Relaxed structures from a DFT study of W(CO)6 adsorbed on dried amorphous SiO2, with strained, exposed Si and 1.4 free OH per nm²

They can include metastable forms and reference structures, such as a clean host or a free molecule. Learned potentials proposed many of the starting structures, and made any amorphous part.

A slab (C6H8O64Si29W), relaxed in r2SCAN+rVV10 with the first 34 atoms held:
108
Lattice="12.0481 0 0 -0.1842 12.0409 0 0 0 31" pbc="T T F"
H 6.495 8.504 5
H 1.397 2.37 5.221
H 5.891 4.253 5.189
H 11.44 11.547 5.236
O 0.269 11.591 5.618
O 0.771 2.226 5.933
O 8.161 3.645 6.092
H 10.633 4.226 6.212
Si 6.606 3.958 6.436
Si 6.571 8.685 6.449
Si 0.771 0.764 6.654
O 7.192 10.182 6.744
H 2.94 4.14 6.884
Si 9.444 3.98 7.027
O 5.941 2.668 7.147
O 7.549 7.546 7.092
O 5.076 8.57 7.086
O 2.237 0.405 7.21
O 6.488 5.182 7.481
O 9.145 0.083 7.704
O 11.695 0.874 7.784
O 9.067 5.368 7.81
O 3.884 10.753 7.875
O 9.703 2.679 7.951
Si 7.654 6.183 7.968
Si 7.948 10.878 8
Si 3.326 0.06 8.346
Si 10.2 1.178 8.301
Si 4.285 9.267 8.312
O 8.806 9.659 8.647
O 2.967 8.441 8.835
O 6.863 11.426 9.101
O 5.329 9.28 9.562
O 2.308 11.819 9.685
Si 2.976 4.3 8.358
O 3.062 5.892 8.533
Si 5.341 2.509 8.636
O 4.484 1.144 8.653
O 4.333 3.701 9.002
O 1.745 3.656 9.22
O 7.384 6.413 9.547
Si 2.858 7.046 9.617
O 6.59 2.659 9.653
O 10.479 1.078 9.868
O 1.406 6.804 10.302
Si 9.114 9.53 10.277
O 9.186 3.251 10.52
Si 7.752 2.521 10.744
O 4.093 7.132 10.678
O 10.529 10.171 10.727
Si 7.079 11.629 10.677
O 8.127 0.942 10.826
Si 1.377 3.33 10.779
O 9.013 7.998 10.785
Si 10.465 2.3 10.918
O 11.82 3.159 10.893
Si 7.733 7.012 11.005
Si 5.049 8.427 10.958
O 7.959 10.342 11.085
Si 2.038 0.305 11.162
O 2.114 1.944 11.228
O 6.456 7.879 11.531
O 0.318 11.931 11.492
O 5.806 11.936 11.642
O 1.781 4.633 11.704
Si 1.2 6.172 11.788
O 4.32 9.399 12.015
Si 11.351 10.769 12.003
O 8.052 5.886 12.125
O 7.278 2.963 12.195
O 10.201 1.602 12.331
O 2.835 11.655 12.257
O 11.734 6.115 12.376
O 0.25 9.569 12.536
O 1.937 7.305 12.719
O 4.856 4.503 12.904
Si 3.615 10.449 13.026
O 10.277 11.334 13.145
Si 9.352 0.523 13.239
Si 6.277 0.085 13.274
O 7.712 11.721 13.311
Si 1.202 8.596 13.428
Si 8.22 5.698 13.745
Si 7.572 2.645 13.756
O 2.474 9.577 13.869
O 4.868 11.181 13.86
O 6.281 1.583 13.978
C 4.458 4.275 13.951
Si 11.355 6.406 13.957
O 9.74 6.217 14.088
O 8.845 1.737 14.271
O 1.157 2.639 14.309
O 7.867 4.17 14.285
H 7.092 7.533 14.355
O 0.048 7.833 14.354
O 7.14 6.595 14.551
C 2.025 3.163 14.847
H 11.613 4.472 15.028
O -0.002 5.326 14.953
C 2.953 5.913 15.711
O 2.615 7.004 15.729
W 3.627 3.984 15.804
C 4.296 2.074 16.134
O 4.624 1.016 16.416
C 5.338 4.657 16.724
O 6.297 4.99 17.244
C 2.636 3.861 17.588
O 2.051 3.818 18.569

A slab (C6H8O64Si29W), relaxed in r2SCAN+rVV10 with the first 34 atoms held:
108
Lattice="12.0481 0 0 -0.1842 12.0409 0 0 0 31" pbc="T T F"
H 6.495 8.504 5
H 1.397 2.37 5.221
H 5.891 4.253 5.189
H 11.44 11.547 5.236
O 0.269 11.591 5.618
O 0.771 2.226 5.933
O 8.161 3.645 6.092
H 10.633 4.226 6.212
Si 6.606 3.958 6.436
Si 6.571 8.685 6.449
Si 0.771 0.764 6.654
O 7.192 10.182 6.744
H 2.94 4.14 6.884
Si 9.444 3.98 7.027
O 5.941 2.668 7.147
O 7.549 7.546 7.092
O 5.076 8.57 7.086
O 2.237 0.405 7.21
O 6.488 5.182 7.481
O 9.145 0.083 7.704
O 11.695 0.874 7.784
O 9.067 5.368 7.81
O 3.884 10.753 7.875
O 9.703 2.679 7.951
Si 7.654 6.183 7.968
Si 7.948 10.878 8
Si 3.326 0.06 8.346
Si 10.2 1.178 8.301
Si 4.285 9.267 8.312
O 8.806 9.659 8.647
O 2.967 8.441 8.835
O 6.863 11.426 9.101
O 5.329 9.28 9.562
O 2.308 11.819 9.685
Si 2.976 4.3 8.358
O 3.062 5.892 8.533
Si 5.341 2.509 8.636
O 4.484 1.144 8.653
O 4.333 3.701 9.002
O 1.746 3.656 9.22
O 7.384 6.413 9.547
Si 2.858 7.046 9.617
O 6.59 2.659 9.653
O 10.478 1.078 9.868
O 1.407 6.804 10.303
Si 9.114 9.53 10.277
O 9.186 3.251 10.52
Si 7.752 2.521 10.744
O 4.093 7.132 10.677
O 10.529 10.171 10.727
Si 7.08 11.629 10.677
O 8.127 0.942 10.826
Si 1.378 3.33 10.779
O 9.013 7.998 10.785
Si 10.465 2.3 10.918
O 11.82 3.159 10.893
Si 7.734 7.012 11.005
Si 5.05 8.427 10.958
O 7.959 10.342 11.085
Si 2.038 0.304 11.162
O 2.114 1.944 11.229
O 6.456 7.879 11.53
O 0.319 11.93 11.492
O 5.806 11.936 11.642
O 1.781 4.633 11.704
Si 1.2 6.172 11.789
O 4.32 9.399 12.015
Si 11.351 10.768 12.003
O 8.053 5.886 12.124
O 7.279 2.963 12.195
O 10.202 1.601 12.331
O 2.835 11.654 12.257
O 11.734 6.116 12.377
O 0.251 9.569 12.536
O 1.938 7.305 12.72
O 4.854 4.496 12.905
Si 3.615 10.449 13.026
O 10.278 11.334 13.145
Si 9.352 0.523 13.239
Si 6.277 0.085 13.274
O 7.712 11.721 13.311
Si 1.203 8.596 13.428
Si 8.221 5.698 13.745
Si 7.573 2.645 13.756
O 2.475 9.577 13.869
O 4.869 11.181 13.86
O 6.282 1.583 13.977
C 4.462 4.271 13.955
Si 11.356 6.406 13.958
O 9.741 6.218 14.088
O 8.846 1.737 14.271
O 1.165 2.639 14.332
O 7.868 4.17 14.284
H 7.095 7.534 14.355
O 0.05 7.833 14.355
O 7.141 6.596 14.551
C 2.035 3.163 14.866
H 11.616 4.471 15.025
O 0 5.325 14.952
C 2.964 5.913 15.718
O 2.625 7.004 15.735
W 3.642 3.985 15.813
C 4.316 2.077 16.145
O 4.647 1.021 16.429
C 5.357 4.662 16.723
O 6.319 4.996 17.238
C 2.663 3.866 17.604
O 2.086 3.824 18.59

A slab (C6H8O64Si29W), relaxed in r2SCAN+rVV10 with the first 34 atoms held:
108
Lattice="12.0481 0 0 -0.1842 12.0409 0 0 0 31" pbc="T T F"
H 6.495 8.504 5
H 1.397 2.37 5.221
H 5.891 4.253 5.189
H 11.44 11.547 5.236
O 0.269 11.591 5.618
O 0.771 2.226 5.933
O 8.161 3.645 6.092
H 10.633 4.226 6.212
Si 6.606 3.958 6.436
Si 6.571 8.685 6.449
Si 0.771 0.764 6.654
O 7.192 10.182 6.744
H 2.94 4.14 6.884
Si 9.444 3.98 7.027
O 5.941 2.668 7.147
O 7.549 7.546 7.092
O 5.076 8.57 7.086
O 2.237 0.405 7.21
O 6.488 5.182 7.481
O 9.145 0.083 7.704
O 11.695 0.874 7.784
O 9.067 5.368 7.81
O 3.884 10.753 7.875
O 9.703 2.679 7.951
Si 7.654 6.183 7.968
Si 7.948 10.878 8
Si 3.326 0.06 8.346
Si 10.2 1.178 8.301
Si 4.285 9.267 8.312
O 8.806 9.659 8.647
O 2.967 8.441 8.835
O 6.863 11.426 9.101
O 5.329 9.28 9.562
O 2.308 11.819 9.685
Si 3.066 4.286 8.358
O 3.148 5.88 8.515
O 4.477 1.135 8.64
Si 5.377 2.458 8.632
O 4.429 3.692 9.029
O 1.838 3.624 9.199
O 7.362 6.403 9.545
O 6.689 2.376 9.579
Si 2.87 7.029 9.589
O 10.385 1.062 9.877
O 1.397 6.753 10.212
Si 9.115 9.485 10.255
O 9.142 3.209 10.576
O 10.562 10.09 10.61
O 11.812 3.185 10.722
Si 1.379 3.321 10.734
O 4.084 7.115 10.67
Si 7.045 11.565 10.706
Si 7.721 2.486 10.79
O 8.997 7.963 10.773
Si 10.486 2.307 10.916
Si 7.701 7.004 11.008
Si 5.022 8.422 10.958
Si 1.988 0.284 11.149
O 7.971 10.311 11.076
O 8.147 0.878 11.176
O 2.053 1.923 11.236
O 0.266 11.895 11.417
O 6.435 7.89 11.522
O 5.733 11.867 11.602
O 1.747 4.624 11.666
Si 1.147 6.157 11.708
Si 11.263 10.764 11.916
O 4.244 9.374 11.997
O 6.997 3.075 12.069
O 8.009 5.881 12.126
O 10.34 1.647 12.347
O 11.668 6.092 12.263
O 2.747 11.613 12.258
O 1.841 7.33 12.619
O 0.104 9.598 12.612
Si 9.145 0.573 12.925
O 10.046 11.34 12.864
Si 3.52 10.402 13.019
Si 6.163 0.037 13.264
Si 1.092 8.569 13.394
O 7.566 11.657 13.375
Si 7.31 2.695 13.629
Si 8.17 5.671 13.746
O 6.077 1.585 13.857
O 8.636 1.817 13.928
Si 11.342 6.277 13.874
O 2.377 9.528 13.854
O 4.759 11.138 13.853
O 9.747 6.011 14.073
O 7.626 4.184 14.228
O -0.015 7.727 14.313
O 9.062 8.991 14.346
H 7.427 7.611 14.517
O 7.222 6.675 14.582
H 11.821 4.293 14.792
O 0.11 5.191 14.758
O 11.793 0.875 15.138
C 9.452 9.632 15.213
C 11.211 0.083 15.724
O 7.485 0.305 16.61
C 8.286 11.772 16.69
W 10.039 10.72 16.837
O 0.746 9.116 17.026
C 11.801 9.675 16.959
C 9.124 9.318 18.023
C 10.527 11.773 18.529
O 8.626 8.538 18.69
O 10.969 0.313 19.477

A slab (C6H8O64Si29W), relaxed in r2SCAN+rVV10 with the first 34 atoms held:
108
Lattice="12.0481 0 0 -0.1842 12.0409 0 0 0 31" pbc="T T F"
H 6.495 8.504 5
H 1.397 2.37 5.221
H 5.891 4.253 5.189
H 11.44 11.547 5.236
O 0.269 11.591 5.618
O 0.771 2.226 5.933
O 8.161 3.645 6.092
H 10.633 4.226 6.212
Si 6.606 3.958 6.436
Si 6.571 8.685 6.449
Si 0.771 0.764 6.654
O 7.192 10.182 6.744
H 2.94 4.14 6.884
Si 9.444 3.98 7.027
O 5.941 2.668 7.147
O 7.549 7.546 7.092
O 5.076 8.57 7.086
O 2.237 0.405 7.21
O 6.488 5.182 7.481
O 9.145 0.083 7.704
O 11.695 0.874 7.784
O 9.067 5.368 7.81
O 3.884 10.753 7.875
O 9.703 2.679 7.951
Si 7.654 6.183 7.968
Si 7.948 10.878 8
Si 3.326 0.06 8.346
Si 10.2 1.178 8.301
Si 4.285 9.267 8.312
O 8.806 9.659 8.647
O 2.967 8.441 8.835
O 6.863 11.426 9.101
O 5.329 9.28 9.562
O 2.308 11.819 9.685
Si 2.974 4.298 8.358
O 3.056 5.89 8.533
Si 5.341 2.51 8.637
O 4.485 1.144 8.654
O 4.331 3.7 9.002
O 1.743 3.65 9.218
O 7.394 6.406 9.551
Si 2.857 7.046 9.615
O 6.587 2.667 9.658
O 10.482 1.079 9.867
O 1.405 6.804 10.3
Si 9.115 9.527 10.278
O 9.188 3.251 10.521
Si 7.753 2.521 10.743
O 4.088 7.131 10.678
O 10.532 10.167 10.728
Si 7.082 11.628 10.676
O 8.128 0.943 10.815
Si 1.378 3.326 10.777
O 9.015 7.996 10.786
Si 10.465 2.299 10.919
O 11.821 3.157 10.902
Si 7.73 7.018 11.011
Si 5.047 8.427 10.958
O 7.964 10.345 11.084
Si 2.039 0.301 11.163
O 2.114 1.941 11.232
O 6.452 7.882 11.515
O 0.32 11.925 11.493
O 5.81 11.935 11.644
O 1.787 4.63 11.701
Si 1.205 6.169 11.784
O 4.311 9.402 12.007
Si 11.354 10.762 12.003
O 8.04 5.894 12.139
O 7.287 2.954 12.201
O 10.198 1.597 12.331
O 2.834 11.654 12.262
O 11.741 6.108 12.374
O 0.254 9.562 12.537
O 1.943 7.299 12.718
O 4.795 4.395 12.819
Si 3.618 10.447 13.027
Si 9.36 0.515 13.243
O 10.288 11.33 13.151
Si 6.284 0.077 13.275
O 7.719 11.721 13.306
Si 1.208 8.591 13.427
Si 8.237 5.696 13.746
Si 7.586 2.633 13.76
C 4.417 4.201 13.879
O 2.477 9.573 13.872
O 4.868 11.184 13.861
O 6.292 1.576 13.985
Si 11.375 6.391 13.957
O 9.768 6.165 14.104
O 8.858 1.727 14.282
O 1.142 2.572 14.319
O 7.876 4.16 14.289
O 0.058 7.822 14.356
O 7.197 6.698 14.474
C 2.013 3.102 14.841
O 0.034 5.31 14.947
H 11.636 4.463 15.025
H 7.129 6.655 15.43
C 2.929 5.877 15.67
O 2.597 6.968 15.716
W 3.63 3.957 15.764
C 4.338 2.066 16.136
O 4.688 1.026 16.453
C 5.325 4.726 16.589
O 6.287 5.172 17.03
C 2.682 3.847 17.57
O 2.119 3.809 18.564
